Relaxed surfaces of La2SnSe5 (Pbam)

Miller indices refer to the conventional cell with roughly a = 8.2 Å, b = 11.9 Å, c = 4.3 Å. A slab's termination, or an adsorbate's site, needn't be the most stable one. Unless it was free, the lattice is the bulk crystal's, which may come from another functional.

A (100) slab (8 La, 20 Se and 4 Sn atoms), relaxed in r2SCAN+rVV10:
32
Lattice="4.2003 0 0 0 11.7987 0 0 0 31.1809" pbc="T T F"
Se 0 1.051 7.871
Se 2.1 9.337 8.279
Se 2.1 5.879 8.785
La 0 3.825 9.144
Sn 2.1 11.725 9.311
La 0 7.984 9.924
Se 2.1 2.358 10.749
Se 0 11.044 11.029
Se 0 5.085 11.913
Se 2.1 8.285 12.273
La 0 1.961 12.971
Sn 2.1 5.917 13.516
Se 2.1 11.764 13.595
La 0 9.762 14.097
Se 2.1 3.498 14.715
Se 0 6.703 15.082
Se 0 0.804 16.099
Se 2.1 9.398 16.466
La 0 3.862 17.084
Se 2.1 5.864 17.586
Sn 2.1 0.018 17.665
La 0 7.861 18.21
Se 2.1 2.386 18.908
Se 0 10.984 19.268
Se 0 5.145 20.152
Se 2.1 8.257 20.432
La 0 2.085 21.257
Sn 2.1 5.826 21.87
La 0 9.724 22.037
Se 2.1 11.779 22.396
Se 2.1 3.438 22.902
Se 0 6.951 23.31

A (221) slab (16 La, 40 Se and 8 Sn atoms), relaxed in r2SCAN+rVV10:
64
Lattice="11.7667 0 0 -5.7691 13.1837 0 0 0 25.1871" pbc="T T F"
Se 2.053 1.374 7.741
Se 2.332 5.16 7.936
La 5.247 4.849 8.054
Se 4.324 1.9 8.172
Se 8.118 6.042 8.281
Se -2.051 9.48 8.386
Se 4.808 7.871 8.481
Se 1.355 8.87 8.508
Sn 9.834 1.973 8.606
La -0.307 6.529 8.752
Sn 7.363 8.59 8.975
La 3.469 10.739 8.98
Se 6.447 11.141 9.115
Se 7.312 2.706 9.303
Se 0.649 12.006 9.473
La -2.479 12.439 9.476
La 2.316 3.245 10.196
Se -0.808 3.79 10.268
Se 9.624 0.166 10.614
Se 5.047 4.732 10.95
Se 1.218 0.653 11.238
Sn 7.023 0.702 11.216
La 8.223 5.065 11.217
Se 1.634 6.502 11.207
Se -1.6 7.348 11.244
Sn 4.228 7.269 11.272
La 0.356 9.574 11.277
Se 6.883 8.059 11.496
Se 3.489 9.808 11.765
Se 4.478 1.237 11.853
Se -2.394 10.745 12.15
La 6.295 11.223 12.239
La -0.755 2.022 12.948
Se 7.934 2.5 13.038
Se 1.062 12.007 13.334
Se 2.051 3.437 13.422
Se -1.342 5.186 13.692
La 5.185 3.671 13.91
Se 7.141 5.896 13.943
Sn 1.312 5.976 13.915
Se 4.323 12.592 13.949
Se 3.907 6.743 13.98
La -2.682 8.18 13.97
Sn -1.483 12.543 13.971
Se 0.494 8.513 14.238
Se -4.083 13.079 14.573
Se 6.349 9.454 14.919
La 3.224 10 14.991
La 8.019 0.806 15.711
Se 4.892 1.239 15.714
Se -1.772 10.539 15.885
Se -0.906 2.104 16.072
La 2.071 2.506 16.207
Sn -1.823 4.655 16.212
La 5.848 6.715 16.435
Sn -4.293 11.272 16.581
Se 4.185 4.375 16.679
Se 0.732 5.374 16.706
Se 7.592 3.765 16.801
Se -2.577 7.203 16.906
Se 1.216 11.345 17.015
La 0.293 8.396 17.133
Se 3.209 8.085 17.251
Se 3.487 11.871 17.447

A (201) slab (16 La, 40 Se and 8 Sn atoms), relaxed in r2SCAN+rVV10:
64
Lattice="11.7667 0 0 0 11.7987 0 0 0 26.5038" pbc="T T F"
Se 9.397 2.444 8.04
Se 3.514 3.455 8.04
La 6.357 2.114 8.127
La 0.474 3.786 8.127
Se 0.879 0.725 8.254
Se 6.762 5.174 8.254
Se 4.322 0.089 8.64
Se 10.205 5.81 8.64
Se 1.836 6.657 9.029
Se 7.719 11.041 9.029
Sn 10.266 0.127 9.149
Sn 4.383 5.773 9.149
Se 5.186 8.293 9.663
Se 11.07 9.405 9.663
La 8.36 7.821 9.768
La 2.477 9.877 9.768
La 3.319 1.952 10.75
La 9.202 3.948 10.75
Se 6.431 2.437 11.033
Se 0.547 3.462 11.033
Se 9.825 0.872 11.608
Se 3.942 5.027 11.608
Se 1.364 0.02 11.731
Se 7.247 5.88 11.731
Sn 1.338 5.961 11.724
Sn 7.222 11.737 11.724
Se 10.514 6.67 12.076
Se 4.63 11.028 12.076
Se 2.193 8.343 12.538
Se 8.076 9.355 12.538
La 5.287 7.882 12.691
La 11.17 9.816 12.691
La 0.368 1.982 13.813
La 6.251 3.917 13.813
Se 3.462 2.444 13.965
Se 9.345 3.455 13.965
Se 6.908 0.771 14.428
Se 1.025 5.129 14.428
Sn 4.316 0.062 14.78
Sn 10.2 5.838 14.78
Se 4.291 5.919 14.773
Se 10.175 11.779 14.773
Se 7.596 6.771 14.895
Se 1.713 10.927 14.895
Se 10.991 8.336 15.47
Se 5.108 9.362 15.47
La 2.336 7.851 15.754
La 8.219 9.847 15.754
La 9.062 1.922 16.736
La 3.178 3.977 16.736
Se 0.468 2.394 16.841
Se 6.352 3.506 16.841
Sn 7.155 6.026 17.354
Sn 1.272 11.672 17.354
Se 3.819 0.758 17.475
Se 9.702 5.142 17.475
Se 1.333 5.989 17.863
Se 7.216 11.709 17.863
Se 4.776 6.625 18.25
Se 10.66 11.073 18.25
La 11.064 8.013 18.377
La 5.181 9.685 18.377
Se 8.025 8.343 18.464
Se 2.141 9.355 18.464

A (041) slab (20 La, 50 Se and 10 Sn atoms), relaxed in r2SCAN+rVV10:
80
Lattice="8.2391 0 0 0 20.5303 0 0 0 26.3904" pbc="T T F"
Se 2.673 0.051 7.568
Se 1.446 10.316 7.568
Se 7.438 2.893 7.892
Se 4.92 13.158 7.892
Se 7.974 8.721 8.085
Se 4.385 18.987 8.085
La 0.395 5.558 8.24
La 3.724 15.823 8.24
Sn 4.116 8.479 8.275
Sn 0.003 18.744 8.275
Se 2.911 3.713 8.72
Se 1.208 13.978 8.72
La 4.988 1.409 8.868
La 7.371 11.674 8.868
Se 5.83 6.418 8.978
Se 6.528 16.683 8.978
Se 2.481 7.243 10.073
Se 1.638 17.508 10.073
Se 5.162 9.966 10.3
Se 7.197 20.231 10.3
La 0.725 2.258 10.374
La 3.395 12.523 10.374
Sn 4.122 5.055 10.713
Sn 8.237 15.32 10.713
Se 0.02 5.122 10.963
Se 4.1 15.387 10.963
Se 3.036 0.284 11.151
La 7.488 8.034 11.202
Se 1.083 10.549 11.151
La 4.871 18.299 11.202
Se 5.765 2.96 11.393
Se 6.594 13.225 11.393
Se 2.534 3.828 12.633
Se 1.586 14.093 12.633
Se 5.202 6.503 12.748
La 3.376 9.068 12.666
Se 7.156 16.768 12.748
La 0.743 19.334 12.666
Se 0 1.672 13.195
Sn 4.12 1.672 13.195
Sn 0 11.937 13.195
Se 4.12 11.937 13.195
Se 1.083 7.106 13.643
Se 3.037 17.371 13.643
La 7.496 4.54 13.725
La 4.863 14.805 13.725
Se 6.654 9.78 13.757
Se 5.705 20.046 13.757
Se 2.475 0.384 14.997
Se 1.645 10.649 14.997
Se 5.203 3.06 15.24
La 3.368 5.575 15.189
Se 7.156 13.325 15.24
La 0.751 15.84 15.189
Se 4.139 8.487 15.427
Se 8.22 18.752 15.427
Sn 0.002 8.554 15.677
Sn 4.117 18.819 15.677
La 7.514 1.085 16.016
La 4.844 11.351 16.016
Se 1.042 3.642 16.091
Se 3.078 13.908 16.091
Se 6.601 6.365 16.318
Se 5.758 16.63 16.318
Se 1.711 7.19 17.412
Se 2.409 17.456 17.412
La 3.252 1.934 17.522
La 0.868 12.199 17.522
Se 7.031 9.895 17.67
Se 5.328 20.16 17.67
Sn 8.236 5.13 18.115
Sn 4.123 15.395 18.115
La 4.515 8.05 18.15
La 7.844 18.315 18.15
Se 3.854 4.887 18.306
Se 0.265 15.152 18.306
Se 0.801 0.45 18.499
Se 3.319 10.716 18.499
Se 5.566 3.292 18.822
Se 6.793 13.557 18.822
